Relaxed surfaces of CaSb2Te4 (R-3m)

Miller indices refer to the conventional cell with roughly a = 4.4 Å, c = 42.7 Å. A slab's termination, or an adsorbate's site, needn't be the most stable one. Unless it was free, the lattice is the bulk crystal's, which may come from another functional.

A (0001) slab (CaSb2Te4), relaxed in r2SCAN:
7
Lattice="4.3646 0 0 -2.1823 3.7799 0 0 0 26.1324" pbc="T T F"
Te 0 0 7.516
Sb 0 2.52 9.15
Te 2.182 1.26 11.162
Ca 0 0 13.066
Te 0 2.52 14.97
Sb 2.182 1.26 16.982
Te 0 0 18.616
